Relaxed structures from a DFT study of a Ge vacancy near the interface of pseudomorphic Si0.5Ge0.5 on Si(001)

They can include metastable forms and reference structures, such as a clean host or a free molecule. Learned potentials proposed many of the starting structures, and made any amorphous part.

A periodic cell (Ge119Si360, charge -2), relaxed in HSE06:
479
Lattice="12.174 12.174 0 -12.174 12.174 0 0 0 33.1968" pbc="T T T"
Si -0.58 1.819 0.679
Ge -1.826 5.472 0.671
Ge 1.837 6.672 0.722
Si -6.708 7.969 0.692
Si 5.469 7.972 0.695
Ge -3.056 9.165 0.707
Ge 9.119 9.165 0.708
Ge 0.631 10.313 0.705
Si -7.903 11.577 0.732
Si 4.274 11.576 0.733
Ge -4.262 12.777 0.699
Ge 7.912 12.772 0.696
Si -0.579 13.993 0.681
Si -9.126 15.198 0.738
Si 3.05 15.195 0.74
Si -5.498 16.447 0.679
Si 6.675 16.441 0.675
Ge -1.826 17.647 0.675
Ge 1.838 18.842 0.724
Ge 0.63 22.486 0.705
Ge -1.171 3.63 2.106
Si 2.42 4.819 2.119
Ge -6.096 6.113 2.057
Ge 6.083 6.119 2.064
Ge -2.381 7.32 2.135
Si 1.236 8.5 2.132
Si -7.276 9.768 2.101
Si 4.905 9.771 2.106
Si -3.691 10.966 2.132
Si 8.486 10.966 2.136
Ge -12.142 12.198 2.12
Ge 0.033 12.198 2.12
Si -8.514 13.386 2.12
Si 3.665 13.383 2.123
Ge -4.917 14.637 2.121
Ge 7.256 14.63 2.117
Ge -1.17 15.803 2.108
Si 2.424 16.988 2.124
Ge -2.38 19.496 2.14
Si 1.234 20.672 2.131
Ge -3.039 3.043 3.534
Si 0.635 4.261 3.529
Ge 4.237 5.481 3.51
Ge -4.27 6.732 3.531
Si -0.529 7.883 3.527
Ge -9.111 9.153 3.516
Ge 3.067 9.159 3.517
Si -5.488 10.369 3.517
Si 6.694 10.37 3.528
Ge -1.851 11.561 3.517
Ge 10.325 11.559 3.521
Si -10.302 12.793 3.524
Si 1.875 12.792 3.525
Si -6.723 13.972 3.528
Si 5.457 13.963 3.534
Ge -3.038 15.229 3.541
Si 0.635 16.432 3.532
Ge 4.243 17.644 3.516
Ge -4.266 18.916 3.545
Si -0.529 20.057 3.53
Si 0.035 6.07 4.895
Si 3.662 7.317 4.91
Si -4.881 8.568 4.898
Si 7.304 8.578 4.921
Ge -1.172 9.705 4.917
Si -9.699 11.009 4.913
Si 2.482 11.013 4.918
Si -6.088 12.177 4.907
Si 6.103 12.177 4.924
Si 0.033 18.24 4.896
Si 3.655 19.481 4.907
Ge -1.167 21.879 4.922
Ge 1.234 2.434 4.955
Ge -3.67 4.878 4.974
Ge -2.443 13.39 5.004
Ge 9.738 13.39 5.009
Ge 1.239 14.604 4.958
Ge -7.301 15.802 4.958
Ge 4.886 15.789 4.968
Ge -3.661 17.066 4.991
Ge 1.858 6.67 6.317
Ge -6.689 7.904 6.293
Ge 5.489 7.912 6.308
Ge -3.049 9.097 6.332
Ge 0.656 10.43 6.346
Si -7.9 11.603 6.285
Si 4.284 11.603 6.294
Si -4.322 12.797 6.338
Ge 1.851 18.834 6.32
Si -0.584 1.819 6.393
Si 3.048 3.062 6.38
Ge -1.772 5.482 6.355
Si 7.874 12.791 6.362
Si -0.588 13.995 6.387
Si 3.055 15.228 6.385
Si -5.477 16.407 6.373
Si 6.717 16.38 6.388
Ge -1.761 17.678 6.381
Ge -3.031 21.28 6.357
Ge 0.657 22.603 6.352
Si -1.171 3.635 7.734
Ge 1.216 8.532 7.748
Ge -7.316 9.777 7.702
Ge 4.877 9.789 7.722
Ge -3.623 10.994 7.736
Si -4.908 14.595 7.727
Si -1.174 15.805 7.736
Ge 1.21 20.694 7.745
Si 0.029 0.049 7.809
Si 2.477 4.864 7.755
Si -2.447 7.284 7.765
Ge 8.599 11.006 7.777
Si 0.019 12.222 7.801
Ge -8.518 13.39 7.759
Ge 3.686 13.392 7.771
Si 7.318 14.583 7.769
Si 2.475 17.024 7.758
Ge -6.072 18.24 7.78
Ge 6.092 18.225 7.76
Si -2.417 19.487 7.811
Si -4.245 6.693 9.13
Ge -3.042 15.199 9.087
Ge -2.97 2.982 9.155
Ge 0.64 4.25 9.154
Si 4.257 5.447 9.168
Ge -0.64 7.911 9.189
Ge -9.135 9.152 9.178
Ge 3.052 9.159 9.193
Ge -5.478 10.376 9.163
Ge 6.731 10.38 9.176
Si -1.789 11.559 9.152
Si 10.438 11.562 9.213
Si -10.343 12.799 9.193
Si 1.836 12.8 9.177
Si -6.686 14.045 9.152
Si 5.524 14.038 9.177
Ge 0.636 16.418 9.167
Si 4.256 17.614 9.162
Si -4.228 18.889 9.154
Ge -0.613 20.14 9.255
Ge -3.643 4.871 10.522
Si -9.796 10.968 10.544
Si -7.347 15.81 10.549
Ge -3.655 17.048 10.535
Si 1.246 2.438 10.579
Si 0.046 6.085 10.565
Ge 3.685 7.274 10.598
Ge -4.861 8.497 10.571
Ge 7.375 8.53 10.606
Si -1.252 9.763 10.561
Si 2.431 11.008 10.552
Ge -6.084 12.242 10.59
Ge 6.18 12.248 10.618
Ge -2.446 13.364 10.564
Si 1.271 14.595 10.584
Si 4.848 15.814 10.55
Si 0.044 18.255 10.572
Ge 3.66 19.434 10.584
Ge 9.915 13.36 10.693
Si -1.117 22.016 10.685
Ge 0.601 10.371 11.941
Ge -7.999 11.618 11.94
Si -9.137 15.199 11.95
Ge -1.794 5.496 11.951
Si 1.838 6.634 11.973
Si -6.689 7.891 11.976
Si 5.53 7.898 11.981
Si -3.049 9.194 11.962
Si 9.208 9.238 11.994
Ge 4.259 11.612 11.964
Si -4.259 12.799 12.015
Ge -0.576 13.986 11.977
Si 3.059 15.222 11.969
Ge -5.518 16.392 11.957
Ge 6.684 16.393 11.967
Ge -1.8 17.68 11.958
Si 1.821 18.808 11.975
Si 8.034 12.8 12.052
Ge -0.334 1.68 12.22
Ge 0.671 22.791 12.186
Ge 1.251 8.491 13.341
Ge -7.332 9.732 13.335
Si -8.917 13.312 13.34
Ge 1.229 20.684 13.303
Ge -1.193 3.651 13.389
Si 2.414 4.826 13.359
Ge 6.054 6.074 13.419
Ge -2.473 7.35 13.362
Ge 4.984 9.757 13.358
Si -3.632 10.985 13.357
Si 8.816 11.064 13.423
Si -0.02 12.155 13.39
Si 3.66 13.435 13.361
Si -4.977 14.557 13.384
Si 7.365 14.6 13.394
Ge -1.269 15.819 13.417
Si 2.418 17.014 13.366
Ge 6.053 18.252 13.414
Ge -2.464 19.535 13.383
Si -11.239 12.504 14.126
Ge 1.829 12.792 14.743
Ge -6.935 13.93 14.715
Si -3.04 3.063 14.789
Si 0.627 4.249 14.778
Si 4.193 5.439 14.782
Si -4.264 6.666 14.79
Ge -0.614 7.949 14.802
Ge 3.117 9.09 14.787
Ge -5.474 10.38 14.754
Ge 6.884 10.426 14.767
Si -1.832 11.557 14.753
Si 10.732 11.684 14.804
Ge 5.499 14.008 14.779
Si -3.165 15.212 14.765
Si 0.604 16.444 14.76
Si 4.199 17.625 14.796
Si -4.265 18.84 14.787
Ge -0.605 20.153 14.806
Ge 3.024 21.262 14.815
Ge 1.133 2.226 15.957
Ge -9.96 11.092 15.955
Ge -2.494 13.386 16.15
Si -7.383 15.801 16.147
Si -3.657 4.861 16.162
Ge 0.014 6.059 16.188
Si 3.651 7.241 16.188
Ge -4.878 8.498 16.18
Ge 7.323 8.499 16.191
Si -1.239 9.786 16.181
Ge 2.445 10.947 16.197
Si -6.183 12.173 16.163
Si 6.103 12.177 16.195
Ge 9.743 13.383 16.179
Ge 1.202 14.639 16.19
Si 4.86 15.845 16.174
Si -3.695 17.025 16.158
Ge -0.007 18.251 16.187
Si 3.639 19.425 16.191
Si -1.223 21.984 16.209
Si 2.949 2.969 17.446
Si -8.052 11.565 17.442
Si -4.353 12.768 17.531
Si -5.537 16.416 17.501
Si 6.687 16.447 17.532
Si -1.877 17.621 17.545
Si -0.61 1.86 17.569
Si -1.857 5.461 17.557
Si 1.839 6.693 17.577
Si -6.74 7.89 17.559
Si 5.45 7.89 17.552
Si -3.036 9.143 17.559
Si 0.573 10.35 17.562
Si 4.295 11.565 17.566
Si 7.893 12.78 17.567
Si -0.65 14 17.563
Si 3.068 15.226 17.567
Si 1.836 18.863 17.582
Si -3.018 21.315 17.568
Si 0.597 22.516 17.566
Si -7.385 9.757 18.846
Si -1.239 3.655 18.933
Si 2.405 4.808 18.864
Si -2.44 7.303 18.906
Si 1.203 8.522 18.916
Si 4.861 9.723 18.915
Si -3.698 10.961 18.899
Si 8.508 10.954 18.923
Si -0.026 12.178 18.916
Si 12.15 12.18 18.905
Si -8.564 13.379 18.859
Si 3.657 13.389 18.916
Si -4.912 14.608 18.888
Si 7.29 14.619 18.907
Si -1.252 15.819 18.922
Si 2.434 17.037 18.932
Si -6.11 18.235 18.897
Si 6.076 18.257 18.917
Si -2.442 19.466 18.907
Si 1.202 20.695 18.921
Si 4.227 5.442 20.24
Si -5.541 10.344 20.229
Si -6.741 13.991 20.239
Si 0.594 4.263 20.272
Si -4.271 6.7 20.269
Si -0.62 7.905 20.275
Si 3.027 9.133 20.273
Si 6.686 10.333 20.277
Si -1.864 11.568 20.264
Si 10.336 11.57 20.276
Si -10.369 12.782 20.257
Si 1.814 12.782 20.265
Si 5.474 14.005 20.28
Si -3.084 15.207 20.265
Si 9.109 15.22 20.281
Si 0.59 16.427 20.272
Si 4.257 17.647 20.289
Si -4.28 18.857 20.256
Si -0.619 20.069 20.274
Si 3.023 21.304 20.273
Si 1.202 2.431 21.625
Si -3.667 4.874 21.636
Si -0.006 6.084 21.637
Si 3.633 7.283 21.608
Si -4.903 8.531 21.611
Si 7.291 8.505 21.63
Si -1.241 9.74 21.621
Si -9.758 10.961 21.626
Si 2.42 10.958 21.632
Si -6.117 12.171 21.606
Si 6.077 12.168 21.63
Si -2.463 13.389 21.63
Si 9.72 13.39 21.637
Si 1.202 14.603 21.631
Si -7.326 15.812 21.619
Si 4.861 15.823 21.647
Si -3.673 17.038 21.627
Si -0.012 18.251 21.639
Si 3.642 19.481 21.634
Si -1.234 21.905 21.625
Si -0.623 1.826 22.99
Si 3.025 3.04 22.987
Si -1.837 5.477 22.993
Si 1.817 6.695 22.992
Si -6.708 7.912 22.994
Si 5.458 7.896 22.978
Si -3.07 9.132 22.978
Si 9.118 9.12 22.99
Si 0.587 10.349 22.985
Si -7.931 11.565 22.984
Si 4.248 11.565 22.99
Si -4.291 12.774 22.98
Si 7.899 12.776 22.997
Si -0.629 13.996 22.987
Si 3.028 15.215 22.995
Si -5.5 16.426 22.983
Si 6.687 16.437 23.003
Si -1.843 17.643 22.99
Si 1.816 18.867 22.994
Si 0.592 22.519 22.987
Si 6.072 6.079 24.347
Si -2.451 7.307 24.345
Si 1.204 8.524 24.347
Si -7.317 9.741 24.347
Si 4.856 9.729 24.34
Si -3.67 10.955 24.346
Si 12.159 12.172 24.349
Si -8.535 13.391 24.347
Si -4.885 14.602 24.345
Si -1.227 3.651 24.354
Si 2.425 4.867 24.35
Si 8.51 10.947 24.351
Si -0.017 12.173 24.35
Si 3.641 13.39 24.352
Si 7.296 14.605 24.356
Si -1.23 15.821 24.353
Si 2.424 17.042 24.355
Si 6.077 18.263 24.358
Si -2.445 19.471 24.352
Si 1.204 20.696 24.35
Si 0.599 4.264 25.713
Si 4.25 5.473 25.712
Si -4.268 6.694 25.716
Si -0.623 7.916 25.708
Si 3.032 9.131 25.706
Si -5.491 10.344 25.711
Si 6.682 10.337 25.706
Si -1.843 11.564 25.71
Si 10.336 11.561 25.713
Si -10.36 12.784 25.708
Si 1.813 12.784 25.709
Si -6.708 13.997 25.709
Si 5.468 13.998 25.712
Si -3.057 15.209 25.71
Si 9.124 15.213 25.716
Si 0.597 16.436 25.713
Si 4.251 17.65 25.716
Si -4.272 18.861 25.71
Si -0.619 20.085 25.714
Si 3.033 21.305 25.708
Si 1.212 2.439 27.071
Si -3.657 4.865 27.076
Si -0.009 6.092 27.073
Si 3.641 7.303 27.066
Si -4.878 8.52 27.073
Si 7.295 8.515 27.07
Si -1.228 9.741 27.074
Si -9.746 10.959 27.067
Si 2.428 10.959 27.066
Si -6.096 12.172 27.07
Si 6.078 12.168 27.067
Si -2.443 13.389 27.076
Si 9.734 13.388 27.077
Si 1.211 14.612 27.072
Si -7.309 15.822 27.073
Si 4.865 15.823 27.075
Si -3.66 17.036 27.073
Si -0.008 18.262 27.077
Si 3.641 19.479 27.07
Si -1.226 21.912 27.076
Si -0.609 1.826 28.434
Si 3.04 3.045 28.434
Si -1.831 5.476 28.437
Si 1.82 6.701 28.434
Si -6.705 7.906 28.429
Si 5.468 7.905 28.426
Si -3.054 9.132 28.437
Si 9.119 9.129 28.435
Si 0.606 10.353 28.428
Si -7.921 11.566 28.43
Si 4.253 11.565 28.429
Si -4.272 12.781 28.434
Si 7.902 12.778 28.431
Si -0.611 14 28.434
Si 3.039 15.219 28.434
Si -5.484 16.427 28.438
Si 6.692 16.428 28.438
Si -1.834 17.648 28.436
Si 1.82 18.874 28.437
Si 0.606 22.526 28.429
Si -1.215 3.65 29.797
Si 2.438 4.876 29.794
Si 6.077 6.081 29.793
Si -2.446 7.303 29.795
Si 1.217 8.533 29.793
Si -7.308 9.735 29.783
Si 4.866 9.734 29.781
Si -3.658 10.961 29.799
Si 8.516 10.959 29.797
Si -12.163 12.178 29.795
Si 0.011 12.178 29.795
Si -8.525 13.393 29.794
Si 3.649 13.392 29.792
Si -4.877 14.602 29.803
Si 7.297 14.6 29.8
Si -1.216 15.824 29.798
Si 2.438 17.048 29.796
Si 6.078 18.255 29.793
Si -2.447 19.475 29.795
Si 1.216 20.706 29.794
Si -0.614 7.919 31.142
Si 6.682 10.348 31.148
Si -1.819 11.574 31.146
Si 10.355 11.573 31.145
Si -0.614 20.092 31.143
Si 0.621 4.254 31.154
Si 4.259 5.481 31.169
Si -4.277 6.695 31.156
Si -9.125 9.134 31.155
Si 3.049 9.135 31.154
Si -5.492 10.35 31.15
Si -10.337 12.78 31.169
Si 1.838 12.78 31.169
Si -6.71 14.003 31.166
Si 5.464 14.001 31.164
Si -3.043 15.21 31.156
Si 9.131 15.209 31.153
Si 0.62 16.427 31.155
Si 4.259 17.653 31.169
Si -4.277 18.869 31.156
Si 1.241 2.436 32.532
Si -3.687 4.854 32.501
Si 0.01 6.092 32.483
Si 3.673 7.322 32.522
Si -4.895 8.524 32.511
Si 7.28 8.525 32.511
Si -1.216 9.748 32.496
Si -9.697 10.96 32.529
Si 2.479 10.959 32.529
Si -6.116 12.167 32.515
Si 6.059 12.165 32.512
Si -2.403 13.396 32.518
Si 9.771 13.395 32.517
Si 1.242 14.609 32.534
Si -7.326 15.825 32.54
Si 4.848 15.821 32.538
Si -3.686 17.03 32.504
Si 0.01 18.265 32.486
Si 3.671 19.494 32.521
Si -1.217 21.921 32.495
